Relaxed structures from a DFT study of the etch step (*N)2SiF2 + H2O(g) → (*N)SiF2(OH) + *NH (H2O breaking the Si-N back bond; once the site has reacted with 1 HF) on amorphous Si3N4 with 4.3 NH2 and 4.3 NH per nm²

They can include metastable forms, forms that only their symmetry keeps from distorting, and reference structures, such as a clean host or a free molecule. Many lattices were held, and may come from another functional. Learned potentials proposed many of the starting structures, and made any amorphous part.

A slab (2 F, 29 H, 45 N, 1 O and 31 Si atoms), relaxed in r2SCAN+rVV10 with the first 39 atoms held:
108
Lattice="10.7284 0 0 0.5929 10.8538 0 0 0 22.5" pbc="T T F"
H 2.188 4.547 6
H 5.754 2.33 6.18
H 10.494 4.261 6.169
H 3.997 7.335 6.398
H 6.981 8.052 6.418
H 3.483 2.948 6.589
H 6.258 10.457 6.727
H 5.228 4.859 6.786
Si 1.007 4.577 6.898
H 1.956 8.568 7.009
H 10.335 1.802 7.179
N 3.734 6.919 7.282
Si 5.192 1.868 7.478
N 3.711 2.662 7.536
N 8.811 6.255 7.483
H 2.967 10.382 7.474
N 5.474 0.144 7.553
H 8.732 0.884 7.606
H 11.187 8.916 7.608
N 0.959 6.191 7.706
Si 7.428 7.49 7.714
N 8.138 0.096 7.828
Si 4.791 5.75 7.882
Si 2.231 7.385 7.867
N 10.335 8.554 8.019
N 1.193 3.546 8.275
Si 10.277 6.88 8.401
N 3.258 10.443 8.433
Si 10.619 2.415 8.501
N 6.178 6.616 8.522
Si 6.697 0.455 8.707
N 6.376 2.136 8.839
Si 2.889 3.427 8.774
Si 9.291 9.658 8.783
Si 8.696 4.95 8.914
N 7.897 8.588 8.904
N 9.094 3.269 8.985
N 3.942 4.813 9.137
N 2.371 7.853 9.543
Si 2.256 0.783 9.638
N 0.538 1.148 9.592
Si 3.488 9.26 9.638
Si 7.472 3.044 9.832
N 9.796 5.975 9.779
N 7.272 4.745 9.868
N 3.081 2.245 9.986
N 4.989 8.631 9.987
Si 6.657 8.91 10.053
Si 6.446 6.201 10.206
N 9.669 10.439 10.318
N 7.117 10.533 10.343
Si 3.923 5.098 10.826
Si 10.505 0.279 10.908
N 3.408 10.554 10.864
Si 1.967 7.077 11.1
N 7.105 7.561 11.069
N 5.035 6.276 11.234
N 2.295 5.364 11.276
Si 10.029 5.789 11.432
N 7.703 2.554 11.475
Si 8.431 10.328 11.519
Si 3.663 2.436 11.597
N 4.621 3.793 11.61
Si 4.711 7.923 11.587
N 11.105 7.104 11.737
N 10.504 4.151 11.782
N 0.981 9.785 11.769
N 3.055 7.981 12.132
N 4.751 1.257 12.215
N 10.25 1.42 12.174
Si 9.342 2.883 12.261
Si 4.481 10.641 12.252
Si 1.416 4.291 12.379
N 8.961 8.878 12.44
H 1.506 2.05 12.516
H 5.096 3.999 12.486
N 8.731 6.027 12.514
Si 10.651 8.6 12.486
N 5.428 9.225 12.481
Si 6.442 1.8 12.555
N 2.242 2.769 12.558
Si 7.919 7.51 12.56
N 7.399 0.42 12.883
Si 2.199 9.317 12.911
H 10.195 0.938 13.068
H 8.667 5.372 13.287
H 5.692 9.016 13.443
N 3.269 10.512 13.536
H 7.911 10.729 13.73
N 6.158 2.859 13.868
N 9.069 3.261 13.932
N 0.912 8.734 13.929
N 1.293 4.886 13.998
N 7.031 7.563 14.048
H 0.98 5.843 14.109
H 2.938 2.436 14.201
H 6.916 3.396 14.267
H 9.919 3.642 14.35
H 6.602 6.703 14.365
H 8.722 2.514 14.523
H 5.423 2.623 14.524
H 2.074 4.713 14.618
H 1.01 8.038 14.655
H 7.504 8.005 14.825
Si 2.478 0.501 14.988
O 3.234 1.928 15.004
F 0.924 0.712 15.255
F 3.606 10.532 16.23

A slab (2 F, 29 H, 45 N, 1 O and 31 Si atoms), relaxed in r2SCAN+rVV10 with the first 39 atoms held:
108
Lattice="10.7284 0 0 0.5929 10.8538 0 0 0 22.5" pbc="T T F"
H 2.188 4.547 6
H 5.754 2.33 6.18
H 10.494 4.261 6.169
H 3.997 7.335 6.398
H 6.981 8.052 6.418
H 3.483 2.948 6.589
H 6.258 10.457 6.727
H 5.228 4.859 6.786
Si 1.007 4.577 6.898
H 1.956 8.568 7.009
H 10.335 1.802 7.179
N 3.734 6.919 7.282
Si 5.192 1.868 7.478
N 3.711 2.662 7.536
N 8.811 6.255 7.483
H 2.967 10.382 7.474
N 5.474 0.144 7.553
H 8.732 0.884 7.606
H 11.187 8.916 7.608
N 0.959 6.191 7.706
Si 7.428 7.49 7.714
N 8.138 0.096 7.828
Si 4.791 5.75 7.882
Si 2.231 7.385 7.867
N 10.335 8.554 8.019
N 1.193 3.546 8.275
Si 10.277 6.88 8.401
N 3.258 10.443 8.433
Si 10.619 2.415 8.501
N 6.178 6.616 8.522
Si 6.697 0.455 8.707
N 6.376 2.136 8.839
Si 2.889 3.427 8.774
Si 9.291 9.658 8.783
Si 8.696 4.95 8.914
N 7.897 8.588 8.904
N 9.094 3.269 8.985
N 3.942 4.813 9.137
N 2.371 7.853 9.543
Si 2.249 0.785 9.645
N 0.533 1.129 9.567
Si 3.495 9.256 9.63
Si 7.467 3.046 9.833
N 9.797 5.978 9.781
N 7.278 4.748 9.873
N 3.052 2.262 10.011
N 4.996 8.625 9.98
Si 6.662 8.914 10.056
Si 6.451 6.202 10.207
N 9.659 10.433 10.319
N 7.114 10.539 10.347
Si 3.942 5.078 10.826
Si 10.486 0.289 10.895
N 3.411 10.544 10.863
Si 1.979 7.051 11.092
N 7.108 7.564 11.074
N 5.042 6.268 11.238
N 2.31 5.338 11.295
Si 10.035 5.795 11.434
N 7.696 2.545 11.473
N 4.706 3.763 11.537
Si 8.43 10.338 11.533
Si 3.67 2.451 11.616
Si 4.726 7.916 11.579
N 0.388 7.113 11.729
N 10.492 4.157 11.786
N 0.987 9.805 11.762
N 3.066 7.961 12.118
N 10.145 1.394 12.151
Si 4.491 10.64 12.237
N 4.739 1.265 12.251
Si 9.323 2.877 12.254
H 5.126 3.995 12.437
Si 1.4 4.257 12.383
N 8.974 8.886 12.448
N 8.749 6.044 12.529
Si 10.662 8.613 12.468
N 5.437 9.224 12.468
Si 6.432 1.8 12.557
N 2.287 2.795 12.584
Si 7.926 7.52 12.566
N 7.344 0.401 12.889
H 10.792 1.257 12.92
Si 2.223 9.312 12.851
H 8.647 5.364 13.274
H 5.705 9.028 13.431
N 3.283 10.483 13.524
H 2.318 2.501 13.554
H 7.927 10.753 13.764
N 6.178 2.88 13.865
N 9.064 3.266 13.93
N 0.953 8.71 13.927
N 1.226 4.821 14.015
N 7.03 7.568 14.047
H 6.954 3.41 14.239
H 0.624 5.622 14.162
H 9.919 3.637 14.343
H 6.611 6.706 14.372
H 1.125 7.856 14.449
H 8.735 2.501 14.508
H 5.475 2.651 14.554
H 2.061 4.92 14.579
H 7.465 8.047 14.825
Si 2.761 0.026 15.155
F 2.929 1.607 15.324
H 1.43 9.871 15.412
F 4.692 10.339 15.824
O 2.06 10.384 15.968

A slab (2 F, 29 H, 45 N, 1 O and 31 Si atoms), relaxed in r2SCAN+rVV10 with the first 39 atoms held:
108
Lattice="10.7284 0 0 0.5929 10.8538 0 0 0 22.5" pbc="T T F"
H 2.188 4.547 6
H 5.754 2.33 6.18
H 10.494 4.26 6.169
H 3.997 7.335 6.398
H 6.981 8.052 6.418
H 3.483 2.948 6.589
H 6.258 10.457 6.727
H 5.228 4.858 6.786
Si 1.007 4.578 6.898
H 1.956 8.568 7.009
H 10.335 1.802 7.178
N 3.734 6.919 7.282
Si 5.192 1.868 7.478
N 3.711 2.662 7.536
N 8.811 6.255 7.483
H 2.967 10.382 7.474
N 5.474 0.144 7.553
H 8.732 0.884 7.606
H 11.187 8.916 7.608
N 0.959 6.191 7.706
Si 7.428 7.49 7.714
N 8.138 0.096 7.828
Si 4.791 5.75 7.882
Si 2.231 7.385 7.867
N 10.335 8.554 8.019
N 1.193 3.546 8.276
Si 10.277 6.88 8.401
N 3.258 10.443 8.433
Si 10.619 2.415 8.501
N 6.178 6.616 8.522
Si 6.696 0.455 8.708
N 6.376 2.136 8.84
Si 2.89 3.427 8.774
Si 9.291 9.658 8.783
Si 8.696 4.95 8.914
N 7.897 8.588 8.904
N 9.094 3.269 8.985
N 3.942 4.813 9.137
N 2.371 7.853 9.543
Si 2.257 0.785 9.633
N 0.538 1.148 9.591
Si 3.489 9.258 9.634
Si 7.471 3.045 9.831
N 9.797 5.977 9.781
N 7.271 4.744 9.864
N 3.078 2.247 9.991
N 4.99 8.63 9.989
Si 6.658 8.906 10.055
Si 6.447 6.2 10.206
N 9.666 10.438 10.32
N 7.113 10.531 10.344
Si 3.918 5.1 10.827
Si 10.504 0.279 10.904
N 3.409 10.554 10.854
Si 1.966 7.083 11.106
N 7.115 7.555 11.063
N 5.035 6.275 11.232
N 2.289 5.369 11.275
Si 10.028 5.795 11.435
N 7.7 2.558 11.475
Si 8.427 10.33 11.521
Si 3.649 2.437 11.61
N 4.602 3.796 11.623
Si 4.709 7.919 11.591
N 11.104 7.111 11.748
N 10.503 4.156 11.785
N 0.988 9.791 11.766
N 3.054 7.987 12.138
N 4.748 1.261 12.221
N 10.242 1.423 12.169
Si 4.496 10.633 12.218
Si 9.339 2.891 12.259
Si 1.416 4.293 12.382
N 8.957 8.882 12.442
H 1.473 2.043 12.474
H 5.084 4.004 12.496
N 8.722 6.023 12.51
Si 10.65 8.612 12.491
N 5.448 9.222 12.468
Si 6.44 1.807 12.554
N 2.215 2.753 12.559
Si 7.916 7.509 12.562
N 7.396 0.427 12.885
Si 2.204 9.337 12.923
H 10.146 0.925 13.05
H 8.688 5.387 13.3
H 5.665 9.036 13.446
N 3.302 10.509 13.522
H 7.867 10.727 13.723
N 6.157 2.875 13.861
N 9.069 3.263 13.932
N 0.906 8.773 13.935
N 1.317 4.895 13.999
N 7.028 7.542 14.045
H 1.084 5.874 14.11
H 2.671 2.332 14.206
H 6.916 3.415 14.251
H 9.91 3.657 14.353
H 6.661 6.67 14.401
H 8.709 2.527 14.528
H 5.43 2.646 14.528
H 2.071 4.652 14.63
H 0.985 8.128 14.707
H 7.4 8.095 14.805
Si 3.023 0.321 15.041
O 2.981 1.928 15.066
F 5.085 10.737 15.497
F 2.654 10.566 16.139
